Relaxed surfaces of NbRuB (Pmma)

Miller indices refer to the conventional cell with roughly a = 11.0 Å, b = 3.2 Å, c = 6.4 Å. A slab's termination, or an adsorbate's site, needn't be the most stable one. Unless it was free, the lattice is the bulk crystal's, which may come from another functional.

A (001) slab (12 B, 12 Nb and 12 Ru atoms), relaxed in RPBE:
36
Lattice="3.1852 0 0 0 10.9797 0 0 0 28.2322" pbc="T T F"
B 0 2.745 7.67
Ru 1.593 1.363 8.273
Ru 1.593 4.126 8.273
Nb 0 6.039 9.487
Nb 0 10.43 9.487
Ru 1.593 8.235 9.687
Nb 0 2.745 10.033
B 1.593 0.881 10.571
B 1.593 4.608 10.571
B 1.593 6.382 11.237
B 1.593 10.088 11.237
Nb 0 8.235 11.8
Ru 1.593 2.745 12.228
Nb 0 0.479 12.333
Nb 0 5.011 12.333
Ru 1.593 6.863 13.639
Ru 1.593 9.607 13.639
B 0 2.745 13.819
B 0 8.235 14.414
Ru 1.593 1.373 14.593
Ru 1.593 4.117 14.593
Nb 0 5.969 15.899
Nb 0 10.501 15.899
Ru 1.593 8.235 16.005
Nb 0 2.745 16.433
B 1.593 0.892 16.995
B 1.593 4.598 16.995
B 1.593 6.371 17.661
B 1.593 10.098 17.661
Nb 0 8.235 18.199
Ru 1.593 2.745 18.546
Nb 0 0.549 18.745
Nb 0 4.94 18.745
Ru 1.593 6.853 19.96
Ru 1.593 9.616 19.96
B 0 8.235 20.563

A (001) slab with H added as an adsorbate (24 B, 1 H, 24 Nb and 24 Ru atoms), relaxed in RPBE with the first 36 atoms held:
73
Lattice="6.3704 0 0 0 10.9797 0 0 0 28.2322" pbc="T T F"
B 0 2.745 6.42
B 3.185 2.745 6.42
Ru 1.593 1.363 7.023
Ru 4.778 1.363 7.023
Ru 1.593 4.126 7.023
Ru 4.778 4.126 7.023
Nb 0 6.039 8.237
Nb 3.185 6.039 8.237
Nb 0 10.43 8.237
Nb 3.185 10.43 8.237
Ru 1.593 8.235 8.437
Ru 4.778 8.235 8.437
Nb 0 2.745 8.783
Nb 3.185 2.745 8.783
B 1.593 0.881 9.321
B 4.778 0.881 9.321
B 1.593 4.608 9.321
B 4.778 4.608 9.321
B 1.593 6.382 9.987
B 4.778 6.382 9.987
B 1.593 10.088 9.987
B 4.778 10.088 9.987
Nb 0 8.235 10.55
Nb 3.185 8.235 10.55
Ru 1.593 2.745 10.978
Ru 4.778 2.745 10.978
Nb 0 0.479 11.083
Nb 3.185 0.479 11.083
Nb 0 5.011 11.083
Nb 3.185 5.011 11.083
Ru 1.593 6.863 12.389
Ru 4.778 6.863 12.389
Ru 1.593 9.607 12.389
Ru 4.778 9.607 12.389
B 0 2.745 12.569
B 3.185 2.745 12.569
B 0.002 8.239 13.165
B 3.184 8.239 13.165
Ru 1.593 1.372 13.34
Ru 4.778 1.371 13.341
Ru 1.593 4.116 13.339
Ru 4.778 4.118 13.342
Nb 0.004 5.97 14.645
Nb 3.182 5.97 14.645
Nb 3.188 10.5 14.66
Nb 6.368 10.5 14.66
Ru 1.593 8.234 14.761
Ru 4.778 8.23 14.75
Nb 3.186 2.738 15.18
Nb 6.369 2.738 15.18
B 1.593 4.597 15.736
B 4.778 4.595 15.74
B 1.593 0.88 15.763
B 4.778 0.883 15.757
B 1.593 6.371 16.406
B 4.778 6.373 16.406
B 1.593 10.096 16.41
B 4.778 10.111 16.428
Nb 3.196 8.233 16.955
Nb 6.359 8.233 16.955
Ru 4.778 2.741 17.289
Ru 1.593 2.766 17.287
Nb 0.005 0.548 17.517
Nb 3.181 0.548 17.517
Nb 3.187 4.935 17.487
Nb 6.369 4.935 17.487
Ru 4.778 6.815 18.694
Ru 1.593 6.875 18.706
Ru 4.778 9.58 18.739
Ru 1.593 9.594 18.777
H 1.593 0.345 19.034
B 3.186 8.216 19.32
B 6.369 8.216 19.32

A (001) slab with H added as an adsorbate (24 B, 1 H, 24 Nb and 24 Ru atoms), relaxed in RPBE with the first 36 atoms held:
73
Lattice="6.3704 0 0 0 10.9797 0 0 0 28.2322" pbc="T T F"
B 0 2.745 6.42
B 3.185 2.745 6.42
Ru 1.593 1.363 7.023
Ru 4.778 1.363 7.023
Ru 1.593 4.126 7.023
Ru 4.778 4.126 7.023
Nb 0 6.039 8.237
Nb 3.185 6.039 8.237
Nb 0 10.43 8.237
Nb 3.185 10.43 8.237
Ru 1.593 8.235 8.437
Ru 4.778 8.235 8.437
Nb 0 2.745 8.783
Nb 3.185 2.745 8.783
B 1.593 0.881 9.321
B 4.778 0.881 9.321
B 1.593 4.608 9.321
B 4.778 4.608 9.321
B 1.593 6.382 9.987
B 4.778 6.382 9.987
B 1.593 10.088 9.987
B 4.778 10.088 9.987
Nb 0 8.235 10.55
Nb 3.185 8.235 10.55
Ru 1.593 2.745 10.978
Ru 4.778 2.745 10.978
Nb 0 0.479 11.083
Nb 3.185 0.479 11.083
Nb 0 5.011 11.083
Nb 3.185 5.011 11.083
Ru 1.593 6.863 12.389
Ru 4.778 6.863 12.389
Ru 1.593 9.607 12.389
Ru 4.778 9.607 12.389
B 0 2.745 12.569
B 3.185 2.745 12.569
B 0 8.236 13.164
B 3.185 8.236 13.164
Ru 1.593 1.372 13.344
Ru 4.778 1.372 13.339
Ru 1.593 4.119 13.342
Ru 4.778 4.115 13.345
Nb 3.187 5.97 14.647
Nb 6.368 5.97 14.647
Nb 3.187 10.502 14.652
Nb 6.369 10.502 14.652
Ru 1.593 8.232 14.753
Ru 4.778 8.237 14.755
Nb 3.191 2.742 15.187
Nb 6.364 2.742 15.187
B 1.593 4.575 15.738
B 4.778 4.602 15.738
B 1.593 0.89 15.752
B 4.778 0.883 15.759
B 1.593 6.375 16.41
B 4.778 6.377 16.403
B 1.593 10.109 16.415
B 4.778 10.097 16.404
Nb 3.186 8.236 16.951
Nb 6.369 8.236 16.951
Ru 1.593 2.801 17.333
Ru 4.778 2.761 17.289
Nb 3.192 0.539 17.506
Nb 6.364 0.539 17.506
Nb 3.186 4.948 17.487
Nb 6.369 4.948 17.487
H 1.593 1.549 18.587
Ru 1.593 6.839 18.7
Ru 4.778 6.857 18.713
Ru 1.593 9.59 18.716
Ru 4.778 9.613 18.712
B 3.188 8.22 19.313
B 6.368 8.22 19.313

A (001) slab with H added as an adsorbate (24 B, 1 H, 24 Nb and 24 Ru atoms), relaxed in RPBE with the first 36 atoms held:
73
Lattice="6.3704 0 0 0 10.9797 0 0 0 28.2322" pbc="T T F"
B 0 2.745 6.42
B 3.185 2.745 6.42
Ru 1.593 1.363 7.023
Ru 4.778 1.363 7.023
Ru 1.593 4.126 7.023
Ru 4.778 4.126 7.023
Nb 0 6.039 8.237
Nb 3.185 6.039 8.237
Nb 0 10.43 8.237
Nb 3.185 10.43 8.237
Ru 1.593 8.235 8.437
Ru 4.778 8.235 8.437
Nb 0 2.745 8.783
Nb 3.185 2.745 8.783
B 1.593 0.881 9.321
B 4.778 0.881 9.321
B 1.593 4.608 9.321
B 4.778 4.608 9.321
B 1.593 6.382 9.987
B 4.778 6.382 9.987
B 1.593 10.088 9.987
B 4.778 10.088 9.987
Nb 0 8.235 10.55
Nb 3.185 8.235 10.55
Ru 1.593 2.745 10.978
Ru 4.778 2.745 10.978
Nb 0 0.479 11.083
Nb 3.185 0.479 11.083
Nb 0 5.011 11.083
Nb 3.185 5.011 11.083
Ru 1.593 6.863 12.389
Ru 4.778 6.863 12.389
Ru 1.593 9.607 12.389
Ru 4.778 9.607 12.389
B 0 2.745 12.569
B 3.185 2.745 12.569
B 0 8.228 13.151
B 3.185 8.23 13.176
Ru 1.595 1.373 13.34
Ru 4.775 1.373 13.34
Ru 1.597 4.121 13.343
Ru 4.773 4.121 13.343
Nb 0 10.505 14.65
Nb 3.185 10.497 14.644
Nb 0 5.968 14.673
Nb 3.185 5.977 14.658
Ru 1.57 8.236 14.757
Ru 4.8 8.236 14.757
Nb 0 2.747 15.172
Nb 3.185 2.756 15.175
B 1.596 0.897 15.738
B 4.774 0.897 15.738
B 1.598 4.609 15.768
B 4.773 4.609 15.768
B 1.592 6.381 16.444
B 4.779 6.381 16.444
B 1.6 10.102 16.406
B 4.771 10.102 16.406
Nb 3.185 8.235 16.941
Nb 0 8.253 16.973
Ru 1.604 2.754 17.285
Ru 4.766 2.754 17.285
Nb 0 0.554 17.49
Nb 3.185 0.565 17.493
Nb 0 4.903 17.512
Nb 3.185 4.967 17.518
Ru 1.592 9.637 18.674
Ru 4.778 9.637 18.674
Ru 1.471 6.898 18.794
Ru 4.899 6.898 18.794
B 3.185 8.099 19.237
H 0 5.733 19.346
B 0 8.323 19.406

A (001) slab with H added as an adsorbate (24 B, 1 H, 24 Nb and 24 Ru atoms), relaxed in RPBE with the first 36 atoms held:
73
Lattice="6.3704 0 0 0 10.9797 0 0 0 28.2322" pbc="T T F"
B 0 2.745 6.42
B 3.185 2.745 6.42
Ru 1.593 1.363 7.023
Ru 4.778 1.363 7.023
Ru 1.593 4.126 7.023
Ru 4.778 4.126 7.023
Nb 0 6.039 8.237
Nb 3.185 6.039 8.237
Nb 0 10.43 8.237
Nb 3.185 10.43 8.237
Ru 1.593 8.235 8.437
Ru 4.778 8.235 8.437
Nb 0 2.745 8.783
Nb 3.185 2.745 8.783
B 1.593 0.881 9.321
B 4.778 0.881 9.321
B 1.593 4.608 9.321
B 4.778 4.608 9.321
B 1.593 6.382 9.987
B 4.778 6.382 9.987
B 1.593 10.088 9.987
B 4.778 10.088 9.987
Nb 0 8.235 10.55
Nb 3.185 8.235 10.55
Ru 1.593 2.745 10.978
Ru 4.778 2.745 10.978
Nb 0 0.479 11.083
Nb 3.185 0.479 11.083
Nb 0 5.011 11.083
Nb 3.185 5.011 11.083
Ru 1.593 6.863 12.389
Ru 4.778 6.863 12.389
Ru 1.593 9.607 12.389
Ru 4.778 9.607 12.389
B 0 2.745 12.569
B 3.185 2.745 12.569
B 0.001 8.235 13.163
B 3.184 8.235 13.163
Ru 1.593 1.368 13.338
Ru 4.778 1.37 13.335
Ru 1.593 4.122 13.338
Ru 4.778 4.12 13.335
Nb 3.187 5.966 14.651
Nb 6.368 5.966 14.651
Nb 3.187 10.504 14.651
Nb 6.368 10.504 14.651
Ru 1.593 8.235 14.751
Ru 4.778 8.235 14.758
Nb 3.201 2.745 15.175
Nb 6.354 2.745 15.175
B 1.593 0.924 15.745
B 1.593 4.566 15.745
B 4.778 0.886 15.758
B 4.778 4.604 15.758
B 1.593 6.36 16.415
B 4.778 6.365 16.418
B 1.593 10.11 16.415
B 4.778 10.104 16.418
Nb 0.001 8.235 16.949
Nb 3.184 8.235 16.949
Ru 1.593 2.745 17.315
Ru 4.778 2.745 17.281
Nb 0.004 0.546 17.506
Nb 3.181 0.546 17.506
Nb 0.004 4.943 17.506
Nb 3.181 4.943 17.506
Ru 1.593 6.856 18.698
Ru 4.778 6.856 18.711
Ru 1.593 9.614 18.698
Ru 4.778 9.614 18.711
H 1.593 2.745 18.984
B 3.195 8.235 19.308
B 6.36 8.235 19.308
